Relaxed crystal structures

Sc2BC2 (I4/mmm), relaxed in PBE:
{"group": "I4/mmm", "cell": {"a": 3.337, "c": 10.674}, "sites": [["Sc", "4e", 0, 0, 0.3477], ["B", "2a", 0, 0, 0], ["C", "4e", 0, 0, 0.139]]}

Ti3C2 (C2/m), relaxed in r2SCAN:
{"group": "C2/m", "cell": {"a": 5.311, "b": 9.175, "c": 5.29, "beta": 109.84}, "sites": [["Ti", "4i", 0.2658, 0, 0.2571], ["Ti", "8j", 0.2473, 0.3401, 0.2666], ["C", "2b", 0, 0.5, 0], ["C", "2c", 0, 0, 0.5], ["C", "4h", 0, 0.3326, 0.5]]}

Ti2TaC2 (C2/m), relaxed in r2SCAN:
{"group": "C2/m", "cell": {"a": 5.35, "b": 9.177, "c": 5.358, "beta": 110.38}, "sites": [["Ta", "4i", 0.2583, 0, 0.249], ["Ti", "8j", 0.2472, 0.3387, 0.2671], ["C", "2b", 0, 0.5, 0], ["C", "2c", 0, 0, 0.5], ["C", "4h", 0, 0.3324, 0.5]]}

Ta2VC2 (R3m), relaxed in r2SCAN:
{"group": "R3m", "cell": {"a": 3.083, "c": 21.697}, "sites": [["Ta", "3a", 0, 0, 0], ["Ta", "3a", 0, 0, 0.7842], ["V", "3a", 0, 0, 0.2245], ["C", "3a", 0, 0, 0.3944], ["C", "3a", 0, 0, 0.6047]]}

Ti2VC2 (C2/m), relaxed in r2SCAN:
{"group": "C2/m", "cell": {"a": 5.155, "b": 9.056, "c": 5.115, "beta": 106.94}, "sites": [["V", "4i", 0.2804, 0, 0.2677], ["Ti", "8j", 0.2601, 0.3389, 0.2587], ["C", "2b", 0, 0.5, 0], ["C", "2c", 0, 0, 0.5], ["C", "4h", 0, 0.337, 0.5]]}

Ti2VC2 (C2/m), relaxed in r2SCAN:
{"group": "C2/m", "cell": {"a": 9.88, "b": 3.044, "c": 8.412, "beta": 113.95}, "sites": [["V", "4i", 0.6495, 0, 0.0775], ["Ti", "4i", 0.01, 0, 0.254], ["Ti", "4i", 0.3379, 0, 0.4255], ["C", "2a", 0, 0, 0], ["C", "2c", 0, 0, 0.5], ["C", "4i", 0.6671, 0, 0.3234]]}

Ti2VC2 (Fddd), relaxed in r2SCAN:
{"group": "Fddd", "origin": 2, "cell": {"a": 6.109, "b": 8.252, "c": 18.119}, "sites": [["V", "16e", 0.899, 0.125, 0.125], ["Ti", "32h", 0.6164, 0.3747, 0.0445], ["C", "16g", 0.125, 0.125, 0.0436], ["C", "16g", 0.125, 0.125, 0.8736]]}

Ti2TaC2 (P63mc), relaxed in r2SCAN:
{"group": "P6_3mc", "cell": {"a": 3.097, "c": 14.679}, "sites": [["Ta", "2a", 0, 0, 0], ["Ti", "2b", "1/3", "2/3", 0.167], ["Ti", "2b", "1/3", "2/3", 0.828], ["C", "2b", "1/3", "2/3", 0.5805], ["C", "2a", 0, 0, 0.2551]]}

Ti2VC2 (Cm), relaxed in r2SCAN:
{"group": "Cm", "cell": {"a": 5.238, "b": 8.945, "c": 5.231, "beta": 110.79}, "sites": [["Ti", "2a", 0.266, 0, 0.256], ["Ti", "2a", 0.7477, 0, 0.7551], ["V", "4b", 0.2518, 0.3434, 0.2816], ["Ti", "4b", 0.767, 0.3378, 0.7452], ["C", "2a", 0.0178, 0.5, 0.0154], ["C", "2a", 0.0029, 0, 0.5044], ["C", "4b", 0.0073, 0.3311, 0.4999]]}

Ti2TaC2 (Cm), relaxed in r2SCAN:
{"group": "Cm", "cell": {"a": 5.334, "b": 9.237, "c": 5.333, "beta": 109.67}, "sites": [["Ti", "2a", 0.266, 0, 0.257], ["Ti", "2a", 0.7348, 0, 0.7437], ["Ta", "4b", 0.2491, 0.3383, 0.2624], ["Ti", "4b", 0.7562, 0.3407, 0.7362], ["C", "2a", -0.0026, 0.5, -0.0031], ["C", "2a", 0.0019, 0, 0.5048], ["C", "4b", 0.0041, 0.3342, 0.5054]]}

Ti2TaC2 (C2/m), relaxed in PBE:
{"group": "C2/m", "cell": {"a": 5.363, "b": 9.198, "c": 5.37, "beta": 110.34}, "sites": [["Ta", "4i", 0.258, 0, 0.2492], ["Ti", "8j", 0.2472, 0.3386, 0.267], ["C", "2b", 0, 0.5, 0], ["C", "2c", 0, 0, 0.5], ["C", "4h", 0, 0.3323, 0.5]]}
